Relaxed structures from a DFT study of Y on Cu's site at the 1/2⟨110⟩ edge dislocation in Cu (Fm-3m)

They can include metastable forms and reference structures, such as a clean host or a free molecule. Learned potentials proposed many of the starting structures, and made any amorphous part.

The defect in the dipole's cell (Cu743Y), relaxed in PBEsol with the first 500 atoms held:
744
Lattice="39.2928 0 0 0.0652 24.6673 2.1821 0 0 8.7284" pbc="T T T"
Cu 5.089 1.185 0.643
Cu 7.713 1.241 0.63
Cu 12.999 1.242 0.629
Cu 15.63 1.194 0.639
Cu 10.354 1.254 0.627
Cu 18.799 7.198 0.646
Cu 26.096 0.787 0.714
Cu 28.706 0.751 0.716
Cu 31.32 0.75 0.717
Cu 33.928 0.782 0.716
Cu 23.487 0.863 0.704
Cu 36.534 0.855 0.705
Cu 20.872 0.974 0.684
Cu 39.145 0.963 0.687
Cu 2.47 1.083 0.664
Cu 18.251 1.096 0.66
Cu 4.413 7.314 0.707
Cu 16.393 7.328 0.745
Cu 6.801 7.376 0.841
Cu 14.007 7.36 0.882
Cu 9.194 7.347 0.952
Cu 11.606 7.337 0.968
Cu 11.69 3.262 1.247
Cu 1.09 3.043 1.344
Cu 19.637 3.057 1.338
Cu 3.714 3.163 1.313
Cu 6.355 3.248 1.277
Cu 14.358 3.248 1.267
Cu 17.007 3.177 1.303
Cu 9.016 3.266 1.251
Cu 35.009 8.998 1.342
Cu 27.433 2.8 1.384
Cu 30.016 2.782 1.385
Cu 32.599 2.797 1.386
Cu 35.184 2.846 1.381
Cu 22.25 2.94 1.364
Cu 24.846 2.852 1.379
Cu 37.776 2.931 1.367
Cu 37.483 9.075 1.36
Cu 0.648 9.191 1.385
Cu 3.089 9.328 1.43
Cu 37.361 15.303 1.44
Cu 5.526 9.432 1.498
Cu 15.269 9.433 1.52
Cu 0.508 15.44 1.487
Cu 2.964 15.559 1.514
Cu 5.437 15.64 1.531
Cu 7.921 15.679 1.546
Cu 12.893 15.679 1.548
Cu 10.399 9.442 1.607
Cu 12.832 9.444 1.587
Cu 7.966 9.455 1.571
Cu 10.407 15.689 1.554
Cu 10.356 5.27 1.825
Cu 13.034 5.269 1.841
Cu 4.961 5.233 1.935
Cu 15.742 5.24 1.909
Cu 7.671 5.276 1.856
Cu 21.044 5.02 2.031
Cu 38.989 5.01 2.039
Cu 2.3 5.124 2.001
Cu 18.425 5.138 1.986
Cu 28.745 4.833 2.072
Cu 31.298 4.831 2.073
Cu 23.625 4.925 2.056
Cu 26.189 4.862 2.068
Cu 33.853 4.858 2.071
Cu 36.414 4.918 2.061
Cu 36.209 11.102 2.103
Cu 38.665 11.208 2.132
Cu 1.818 11.341 2.164
Cu 4.266 11.46 2.203
Cu 6.72 11.522 2.248
Cu 36.041 17.319 2.158
Cu 38.456 17.451 2.243
Cu 32.718 23.4 2.246
Cu 35.344 23.451 2.234
Cu 37.963 23.549 2.213
Cu 1.288 23.669 2.191
Cu 19.561 23.681 2.189
Cu 3.9 23.779 2.171
Cu 16.947 23.789 2.17
Cu 6.506 23.856 2.16
Cu 9.114 23.892 2.158
Cu 11.727 23.894 2.159
Cu 14.338 23.862 2.16
Cu 9.175 11.532 2.286
Cu 11.625 11.528 2.291
Cu 14.078 11.518 2.26
Cu 1.626 17.575 2.27
Cu 4.123 17.67 2.273
Cu 6.636 17.729 2.274
Cu 14.188 17.732 2.275
Cu 9.154 17.755 2.276
Cu 11.671 17.755 2.277
Cu 3.779 1.138 2.835
Cu 6.399 1.22 2.817
Cu 14.316 1.224 2.814
Cu 16.941 1.15 2.831
Cu 9.031 1.251 2.81
Cu 11.678 1.251 2.809
Cu 32.547 6.896 2.782
Cu 35.064 6.934 2.784
Cu 37.572 7.008 2.784
Cu 0.765 7.115 2.794
Cu 3.209 7.248 2.841
Cu 30.013 0.746 2.898
Cu 24.791 0.82 2.893
Cu 27.4 0.765 2.898
Cu 32.625 0.761 2.899
Cu 35.231 0.814 2.894
Cu 22.18 0.915 2.877
Cu 37.838 0.906 2.879
Cu 1.16 1.023 2.858
Cu 19.562 1.036 2.854
Cu 17.591 7.269 2.869
Cu 37.408 13.226 2.871
Cu 0.561 13.357 2.907
Cu 3.01 13.484 2.937
Cu 5.608 7.36 2.953
Cu 15.2 7.36 2.996
Cu 5.47 13.57 2.965
Cu 7.936 13.607 2.993
Cu 10.403 13.612 3.007
Cu 12.869 13.604 2.997
Cu 0.148 19.567 3.039
Cu 2.738 19.674 3.008
Cu 5.306 19.753 2.991
Cu 7.864 19.8 2.985
Cu 10.417 19.815 2.985
Cu 12.971 19.803 2.987
Cu 15.529 19.76 2.993
Cu 12.81 7.347 3.118
Cu 7.995 7.365 3.088
Cu 36.807 19.45 3.092
Cu 10.399 7.336 3.155
Cu 7.683 3.263 3.444
Cu 10.353 3.264 3.428
Cu 13.026 3.259 3.437
Cu 20.946 2.996 3.534
Cu 39.077 2.984 3.539
Cu 2.4 3.104 3.512
Cu 18.324 3.12 3.504
Cu 5.032 3.214 3.477
Cu 15.685 3.222 3.467
Cu 33.767 8.975 3.517
Cu 36.248 9.031 3.533
Cu 26.14 2.821 3.565
Cu 28.725 2.787 3.567
Cu 31.308 2.786 3.568
Cu 33.891 2.817 3.567
Cu 23.549 2.892 3.555
Cu 36.479 2.884 3.558
Cu 38.715 9.129 3.553
Cu 1.87 9.259 3.587
Cu 4.307 9.389 3.643
Cu 36.143 15.245 3.589
Cu 38.58 15.371 3.648
Cu 14.05 9.445 3.74
Cu 16.489 9.4 3.664
Cu 6.747 9.452 3.719
Cu 1.733 15.503 3.684
Cu 4.199 15.605 3.705
Cu 6.678 15.664 3.721
Cu 9.164 15.687 3.733
Cu 11.65 15.686 3.735
Cu 14.135 15.665 3.723
Cu 38.032 21.527 3.731
Cu 1.356 21.648 3.703
Cu 3.956 21.751 3.683
Cu 6.545 21.821 3.673
Cu 14.296 21.827 3.674
Cu 16.885 21.76 3.683
Cu 9.128 21.856 3.671
Cu 11.711 21.858 3.672
Cu 9.183 9.448 3.778
Cu 11.615 9.441 3.786
Cu 35.399 21.422 3.766
Cu 9.018 5.274 4.016
Cu 11.693 5.269 4.009
Cu 17.093 5.196 4.133
Cu 6.315 5.265 4.074
Cu 14.385 5.262 4.051
Cu 24.909 4.889 4.246
Cu 35.132 4.884 4.25
Cu 22.338 4.968 4.228
Cu 37.699 4.961 4.234
Cu 0.993 5.065 4.204
Cu 19.741 5.077 4.194
Cu 3.622 5.183 4.154
Cu 27.468 4.844 4.253
Cu 30.021 4.828 4.255
Cu 32.575 4.841 4.255
Cu 34.978 11.068 4.271
Cu 37.438 11.149 4.3
Cu 0.595 11.273 4.329
Cu 5.203 23.822 4.347
Cu 15.642 23.831 4.346
Cu 7.809 23.879 4.34
Cu 10.42 23.897 4.341
Cu 13.033 23.882 4.341
Cu 3.041 11.406 4.365
Cu 5.492 11.499 4.407
Cu 15.305 11.501 4.418
Cu 37.243 17.382 4.391
Cu 0.389 17.517 4.444
Cu 31.399 23.391 4.43
Cu 34.033 23.419 4.424
Cu 36.653 23.495 4.406
Cu 39.272 23.609 4.384
Cu 2.595 23.727 4.363
Cu 18.253 23.739 4.361
Cu 7.948 11.531 4.452
Cu 10.4 11.53 4.475
Cu 12.851 11.526 4.461
Cu 2.872 17.626 4.455
Cu 5.379 17.704 4.455
Cu 7.895 17.745 4.457
Cu 12.93 17.747 4.459
Cu 10.413 17.758 4.459
Cu 20.872 0.974 5.048
Cu 2.47 1.083 5.029
Cu 18.251 1.096 5.024
Cu 5.089 1.185 5.007
Cu 7.713 1.241 4.994
Cu 12.999 1.242 4.993
Cu 15.63 1.194 5.003
Cu 10.354 1.254 4.991
Cu 31.288 6.888 4.963
Cu 33.806 6.911 4.966
Cu 36.32 6.966 4.966
Cu 38.819 7.058 4.969
Cu 1.993 7.179 4.992
Cu 18.799 7.198 5.011
Cu 36.183 13.174 5.033
Cu 26.096 0.787 5.079
Cu 28.706 0.751 5.08
Cu 31.32 0.75 5.081
Cu 33.928 0.782 5.08
Cu 23.487 0.863 5.068
Cu 36.534 0.855 5.07
Cu 39.145 0.963 5.051
Cu 4.413 7.314 5.071
Cu 16.393 7.328 5.109
Cu 38.631 13.289 5.072
Cu 1.784 13.423 5.105
Cu 4.239 13.533 5.133
Cu 6.801 7.376 5.206
Cu 14.007 7.36 5.246
Cu 6.703 13.594 5.162
Cu 9.17 13.612 5.185
Cu 11.636 13.61 5.187
Cu 14.101 13.593 5.167
Cu 38.132 19.508 5.243
Cu 1.447 19.623 5.204
Cu 4.023 19.717 5.18
Cu 6.586 19.781 5.169
Cu 9.141 19.811 5.166
Cu 11.694 19.812 5.167
Cu 14.249 19.785 5.171
Cu 9.194 7.347 5.316
Cu 11.606 7.337 5.332
Cu 35.464 19.403 5.313
Cu 6.355 3.248 5.641
Cu 14.358 3.248 5.632
Cu 9.016 3.266 5.615
Cu 11.69 3.262 5.612
Cu 27.433 2.8 5.749
Cu 35.184 2.846 5.746
Cu 22.25 2.94 5.728
Cu 24.846 2.852 5.743
Cu 37.776 2.931 5.731
Cu 1.09 3.043 5.708
Cu 19.637 3.057 5.702
Cu 3.714 3.163 5.677
Cu 17.007 3.177 5.668
Cu 35.009 8.998 5.707
Cu 37.483 9.075 5.724
Cu 30.016 2.782 5.75
Cu 32.599 2.797 5.75
Cu 0.648 9.191 5.75
Cu 3.089 9.328 5.794
Cu 37.361 15.303 5.804
Cu 5.526 9.432 5.862
Cu 15.269 9.433 5.884
Cu 7.966 9.455 5.936
Cu 0.508 15.44 5.851
Cu 2.964 15.559 5.878
Cu 5.437 15.64 5.896
Cu 7.921 15.679 5.91
Cu 10.407 15.689 5.918
Cu 12.893 15.679 5.912
Cu 36.717 21.469 5.93
Cu 39.343 21.589 5.898
Cu 2.658 21.703 5.874
Cu 5.251 21.791 5.859
Cu 7.837 21.843 5.854
Cu 13.003 21.847 5.855
Cu 15.589 21.798 5.86
Cu 10.42 21.861 5.854
Cu 10.399 9.442 5.971
Cu 12.832 9.444 5.951
Cu 34.075 21.391 5.966
Cu 7.671 5.276 6.22
Cu 10.356 5.27 6.189
Cu 13.034 5.268 6.205
Cu 18.425 5.138 6.35
Cu 4.961 5.233 6.299
Cu 15.742 5.24 6.273
Cu 28.745 4.833 6.436
Cu 31.298 4.831 6.437
Cu 23.625 4.925 6.421
Cu 26.189 4.862 6.432
Cu 33.853 4.858 6.435
Cu 36.414 4.918 6.425
Cu 21.044 5.02 6.395
Cu 38.989 5.01 6.403
Cu 2.3 5.124 6.365
Cu 36.209 11.102 6.468
Cu 38.665 11.208 6.496
Cu 1.818 11.341 6.528
Cu 36.041 17.319 6.522
Cu 3.9 23.779 6.536
Cu 16.947 23.789 6.534
Cu 6.506 23.856 6.524
Cu 9.114 23.892 6.523
Cu 11.727 23.894 6.523
Cu 14.338 23.862 6.525
Cu 4.266 11.46 6.567
Cu 6.72 11.522 6.612
Cu 9.175 11.532 6.65
Cu 14.078 11.518 6.624
Cu 38.456 17.451 6.607
Cu 1.626 17.575 6.634
Cu 4.123 17.67 6.637
Cu 6.636 17.729 6.638
Cu 14.188 17.732 6.639
Cu 9.154 17.755 6.641
Cu 11.671 17.755 6.642
Cu 32.718 23.4 6.61
Cu 35.344 23.451 6.598
Cu 37.963 23.549 6.577
Cu 1.288 23.669 6.555
Cu 19.561 23.681 6.553
Cu 11.625 11.528 6.655
Cu 32.547 6.896 7.146
Cu 35.064 6.934 7.148
Cu 37.572 7.008 7.148
Cu 22.18 0.915 7.241
Cu 37.838 0.906 7.243
Cu 1.16 1.023 7.222
Cu 19.562 1.036 7.218
Cu 3.779 1.138 7.199
Cu 6.399 1.22 7.181
Cu 14.316 1.224 7.178
Cu 16.941 1.15 7.195
Cu 9.031 1.251 7.173
Cu 11.678 1.251 7.173
Cu 0.765 7.115 7.157
Cu 3.209 7.248 7.204
Cu 17.591 7.269 7.233
Cu 37.408 13.226 7.235
Cu 30.013 0.746 7.262
Cu 24.791 0.82 7.256
Cu 27.4 0.765 7.262
Cu 32.625 0.761 7.263
Cu 35.231 0.814 7.258
Cu 5.608 7.36 7.316
Cu 0.561 13.357 7.271
Cu 3.01 13.484 7.302
Cu 5.47 13.57 7.33
Cu 7.864 19.8 7.349
Cu 10.417 19.815 7.349
Cu 15.2 7.36 7.36
Cu 7.936 13.607 7.357
Cu 10.403 13.612 7.371
Cu 12.869 13.604 7.362
Cu 0.148 19.567 7.403
Cu 2.738 19.674 7.372
Cu 5.306 19.753 7.355
Cu 12.971 19.803 7.351
Cu 15.529 19.76 7.357
Cu 10.399 7.336 7.519
Cu 12.809 7.347 7.482
Cu 7.995 7.365 7.452
Cu 36.807 19.45 7.456
Cu 5.032 3.214 7.841
Cu 15.685 3.222 7.83
Cu 7.683 3.263 7.808
Cu 10.353 3.264 7.792
Cu 13.026 3.259 7.801
Cu 26.14 2.821 7.929
Cu 28.725 2.787 7.931
Cu 31.308 2.786 7.932
Cu 33.891 2.817 7.931
Cu 23.549 2.892 7.919
Cu 36.479 2.884 7.921
Cu 20.946 2.996 7.898
Cu 39.077 2.984 7.902
Cu 2.4 3.104 7.875
Cu 18.324 3.12 7.868
Cu 33.767 8.975 7.881
Cu 36.248 9.031 7.896
Cu 38.715 9.129 7.917
Cu 1.87 9.259 7.951
Cu 4.307 9.389 8.007
Cu 16.489 9.4 8.028
Cu 36.143 15.245 7.954
Cu 38.58 15.371 8.013
Cu 1.733 15.503 8.049
Cu 3.956 21.751 8.048
Cu 6.545 21.821 8.037
Cu 14.296 21.827 8.038
Cu 16.885 21.76 8.048
Cu 9.128 21.856 8.036
Cu 11.711 21.858 8.036
Cu 9.183 9.448 8.142
Cu 14.05 9.445 8.104
Cu 6.747 9.452 8.083
Cu 4.199 15.605 8.07
Cu 6.678 15.664 8.086
Cu 9.164 15.687 8.098
Cu 11.65 15.686 8.099
Cu 14.135 15.665 8.088
Cu 35.399 21.422 8.13
Cu 38.032 21.527 8.095
Cu 1.356 21.648 8.067
Cu 11.615 9.441 8.15
Cu 6.315 5.265 8.438
Cu 9.018 5.274 8.38
Cu 11.693 5.269 8.373
Cu 14.385 5.262 8.414
Cu 3.622 5.183 8.518
Cu 17.093 5.196 8.497
Cu 27.468 4.844 8.616
Cu 30.021 4.828 8.618
Cu 32.575 4.841 8.619
Cu 24.909 4.889 8.609
Cu 35.132 4.884 8.613
Cu 22.338 4.968 8.592
Cu 37.699 4.961 8.597
Cu 0.993 5.065 8.568
Cu 19.741 5.077 8.558
Cu 34.978 11.068 8.635
Cu 37.438 11.149 8.663
Cu 0.595 11.273 8.693
Cu 3.041 11.406 8.729
Cu 39.272 23.609 8.749
Cu 2.595 23.727 8.727
Cu 18.253 23.739 8.725
Cu 5.203 23.822 8.711
Cu 15.642 23.831 8.711
Cu 7.809 23.879 8.705
Cu 10.42 23.897 8.706
Cu 13.033 23.882 8.706
Cu 5.492 11.499 8.771
Cu 7.948 11.531 8.816
Cu 10.4 11.53 8.839
Cu 12.851 11.526 8.825
Cu 15.305 11.501 8.782
Cu 37.243 17.382 8.756
Cu 0.389 17.517 8.809
Cu 2.872 17.626 8.82
Cu 5.379 17.704 8.82
Cu 7.895 17.745 8.822
Cu 12.93 17.747 8.823
Cu 10.413 17.758 8.824
Cu 31.399 23.391 8.795
Cu 34.033 23.419 8.789
Cu 36.653 23.495 8.771
Cu 31.288 6.888 9.327
Cu 33.806 6.911 9.329
Cu 36.32 6.966 9.33
Cu 38.819 7.058 9.332
Cu 1.993 7.179 9.356
Cu 36.183 13.174 9.398
Cu 38.631 13.289 9.437
Cu 1.784 13.423 9.47
Cu 4.239 13.533 9.498
Cu 6.703 13.594 9.527
Cu 9.17 13.612 9.549
Cu 14.101 13.593 9.532
Cu 4.023 19.717 9.545
Cu 6.586 19.781 9.534
Cu 9.141 19.811 9.531
Cu 11.694 19.812 9.532
Cu 14.249 19.785 9.536
Cu 11.636 13.61 9.552
Cu 38.132 19.508 9.608
Cu 1.447 19.623 9.568
Cu 35.464 19.403 9.677
Cu 2.658 21.703 10.239
Cu 5.251 21.791 10.224
Cu 7.837 21.843 10.218
Cu 13.003 21.847 10.22
Cu 15.589 21.798 10.224
Cu 10.42 21.861 10.219
Cu 34.075 21.391 10.331
Cu 36.717 21.469 10.295
Cu 39.343 21.589 10.263
Cu 27.556 8.948 1.335
Cu 30.04 8.952 1.322
Cu 32.525 8.961 1.329
Cu 25.07 8.975 1.354
Cu 22.595 9.061 1.371
Cu 20.145 9.202 1.396
Cu 17.707 9.343 1.447
Y 25.163 15.248 1.358
Cu 34.938 15.207 1.371
Cu 22.572 15.317 1.451
Cu 20.195 15.449 1.48
Cu 15.355 15.644 1.531
Cu 17.796 15.569 1.509
Cu 28.863 17.314 1.9
Cu 31.27 17.305 1.914
Cu 33.66 17.272 2.023
Cu 26.477 17.457 1.987
Cu 26.349 11.012 2.091
Cu 28.812 11.033 2.056
Cu 31.279 11.03 2.054
Cu 33.746 11.045 2.074
Cu 23.877 11.061 2.122
Cu 21.428 11.214 2.136
Cu 23.981 17.506 2.134
Cu 18.98 11.352 2.167
Cu 16.531 11.466 2.209
Cu 21.591 17.459 2.227
Cu 27.445 23.419 2.245
Cu 24.805 23.472 2.232
Cu 22.178 23.565 2.213
Cu 19.16 17.59 2.267
Cu 16.685 17.682 2.276
Cu 30.088 23.398 2.251
Cu 24.998 6.928 2.79
Cu 27.514 6.893 2.785
Cu 30.031 6.885 2.78
Cu 22.493 7.009 2.791
Cu 20.018 7.128 2.805
Cu 27.588 13.128 2.775
Cu 30.053 13.113 2.763
Cu 32.508 13.111 2.783
Cu 34.96 13.137 2.828
Cu 25.138 13.03 2.904
Cu 22.697 13.239 2.862
Cu 20.235 13.362 2.899
Cu 17.783 13.491 2.932
Cu 15.328 13.57 2.968
Cu 18.1 19.689 3.016
Cu 20.699 19.585 3.057
Cu 28.741 19.383 3.213
Cu 31.419 19.373 3.22
Cu 34.113 19.377 3.172
Cu 26.04 19.455 3.211
Cu 23.327 19.555 3.156
Cu 28.866 15.207 3.449
Cu 23.832 9.018 3.549
Cu 26.312 8.964 3.53
Cu 28.796 8.957 3.508
Cu 31.281 8.956 3.505
Cu 31.286 15.198 3.462
Cu 33.712 15.191 3.513
Cu 21.37 9.138 3.563
Cu 18.925 9.275 3.599
Cu 26.448 15.177 3.626
Cu 21.456 15.383 3.638
Cu 23.878 15.259 3.677
Cu 19.037 15.515 3.683
Cu 16.594 15.613 3.703
Cu 19.486 21.662 3.707
Cu 27.428 21.408 3.798
Cu 30.088 21.383 3.81
Cu 32.751 21.381 3.799
Cu 24.754 21.47 3.78
Cu 22.088 21.57 3.751
Cu 27.643 17.298 4.112
Cu 30.059 17.314 4.078
Cu 32.464 17.285 4.141
Cu 30.044 11.033 4.231
Cu 32.513 11.034 4.242
Cu 25.235 17.289 4.188
Cu 25.112 11.019 4.32
Cu 27.578 11.038 4.25
Cu 22.655 11.155 4.308
Cu 20.203 11.283 4.329
Cu 34.849 17.28 4.275
Cu 22.821 17.415 4.348
Cu 17.756 11.415 4.367
Cu 20.394 17.531 4.438
Cu 26.126 23.442 4.418
Cu 28.764 23.402 4.429
Cu 23.49 23.516 4.408
Cu 20.862 23.63 4.389
Cu 17.93 17.641 4.458
Cu 15.437 17.712 4.458
Cu 28.829 13.115 4.948
Cu 31.281 13.11 4.947
Cu 26.256 6.908 4.969
Cu 28.773 6.888 4.963
Cu 23.744 6.965 4.972
Cu 21.251 7.066 4.975
Cu 26.374 13.107 5.023
Cu 33.732 13.118 4.985
Cu 23.907 13.169 5.06
Cu 21.452 13.288 5.064
Cu 19.007 13.429 5.095
Cu 16.558 13.537 5.131
Cu 19.389 19.64 5.218
Cu 16.81 19.731 5.186
Cu 24.712 19.415 5.338
Cu 22.006 19.525 5.276
Cu 27.426 19.391 5.376
Cu 30.087 19.378 5.404
Cu 32.76 19.368 5.385
Cu 30.075 15.204 5.629
Cu 25.071 8.979 5.73
Cu 27.554 8.96 5.698
Cu 30.041 8.954 5.684
Cu 32.527 8.96 5.691
Cu 22.598 9.076 5.734
Cu 25.173 15.216 5.718
Cu 27.676 15.202 5.67
Cu 32.498 15.19 5.66
Cu 34.928 15.207 5.734
Cu 20.143 9.202 5.757
Cu 17.705 9.342 5.809
Cu 22.659 15.309 5.777
Cu 20.257 15.446 5.844
Cu 15.365 15.644 5.895
Cu 17.82 15.568 5.873
Cu 23.431 21.478 5.934
Cu 20.793 21.6 5.911
Cu 18.183 21.716 5.878
Cu 26.091 21.424 5.95
Cu 28.756 21.393 5.986
Cu 31.419 21.379 5.989
Cu 26.43 17.316 6.318
Cu 28.843 17.313 6.265
Cu 31.261 17.302 6.28
Cu 28.819 11.03 6.417
Cu 31.284 11.028 6.413
Cu 33.748 11.044 6.438
Cu 24.025 17.32 6.436
Cu 33.656 17.27 6.385
Cu 26.349 11.043 6.46
Cu 23.881 11.1 6.487
Cu 21.419 11.206 6.497
Cu 18.974 11.349 6.527
Cu 16.529 11.465 6.573
Cu 21.623 17.452 6.589
Cu 19.174 17.588 6.634
Cu 16.689 17.68 6.639
Cu 27.441 23.416 6.606
Cu 30.084 23.395 6.613
Cu 24.806 23.462 6.593
Cu 22.182 23.558 6.579
Cu 27.515 6.89 7.147
Cu 30.034 6.878 7.141
Cu 30.066 13.109 7.123
Cu 32.511 13.109 7.144
Cu 24.998 6.924 7.155
Cu 22.493 7.006 7.153
Cu 20.014 7.12 7.165
Cu 27.617 13.107 7.151
Cu 34.961 13.137 7.191
Cu 22.666 13.211 7.231
Cu 25.142 13.152 7.226
Cu 20.221 13.356 7.261
Cu 17.78 13.488 7.295
Cu 15.327 13.57 7.33
Cu 20.703 19.573 7.424
Cu 18.1 19.687 7.382
Cu 23.37 19.445 7.481
Cu 34.113 19.375 7.535
Cu 26.111 19.458 7.511
Cu 28.761 19.383 7.576
Cu 31.42 19.371 7.585
Cu 26.452 15.222 7.766
Cu 28.876 15.201 7.823
Cu 31.29 15.196 7.815
Cu 23.891 15.253 7.816
Cu 28.808 8.934 7.865
Cu 23.83 9.014 7.905
Cu 26.315 8.958 7.888
Cu 31.285 8.953 7.868
Cu 21.356 9.111 7.919
Cu 33.713 15.189 7.877
Cu 18.922 9.273 7.963
Cu 21.469 15.363 8.005
Cu 19.041 15.509 8.035
Cu 16.595 15.611 8.065
Cu 24.758 21.448 8.126
Cu 22.12 21.526 8.1
Cu 19.491 21.657 8.072
Cu 27.434 21.424 8.158
Cu 30.088 21.386 8.173
Cu 32.751 21.38 8.162
Cu 30.052 17.312 8.44
Cu 27.624 17.304 8.482
Cu 32.463 17.283 8.504
Cu 25.224 17.444 8.507
Cu 25.114 11.023 8.643
Cu 27.608 10.98 8.601
Cu 30.056 11.024 8.594
Cu 32.516 11.033 8.607
Cu 34.848 17.279 8.638
Cu 22.624 11.089 8.657
Cu 20.193 11.275 8.694
Cu 17.753 11.414 8.732
Cu 22.84 17.348 8.725
Cu 20.873 23.616 8.747
Cu 20.407 17.519 8.796
Cu 17.933 17.637 8.819
Cu 15.438 17.712 8.821
Cu 26.12 23.438 8.784
Cu 28.766 23.406 8.795
Cu 23.492 23.507 8.767
Cu 26.256 6.904 9.333
Cu 28.773 6.884 9.328
Cu 23.743 6.961 9.335
Cu 21.25 7.06 9.34
Cu 26.423 13.003 9.327
Cu 28.852 13.1 9.309
Cu 31.292 13.107 9.314
Cu 33.736 13.117 9.349
Cu 23.862 13.046 9.375
Cu 21.439 13.278 9.425
Cu 19 13.426 9.462
Cu 16.555 13.536 9.494
Cu 16.813 19.729 9.55
Cu 22.038 19.505 9.63
Cu 19.4 19.633 9.579
Cu 27.439 19.44 9.722
Cu 32.761 19.367 9.748
Cu 24.733 19.486 9.696
Cu 30.086 19.379 9.771
Cu 27.751 15.203 10.004
Cu 30.13 15.202 9.994
Cu 32.52 15.19 10.027
Cu 18.187 21.714 10.239
Cu 26.097 21.44 10.335
Cu 23.427 21.5 10.301
Cu 20.802 21.595 10.264
Cu 28.766 21.405 10.358
Cu 31.421 21.38 10.353
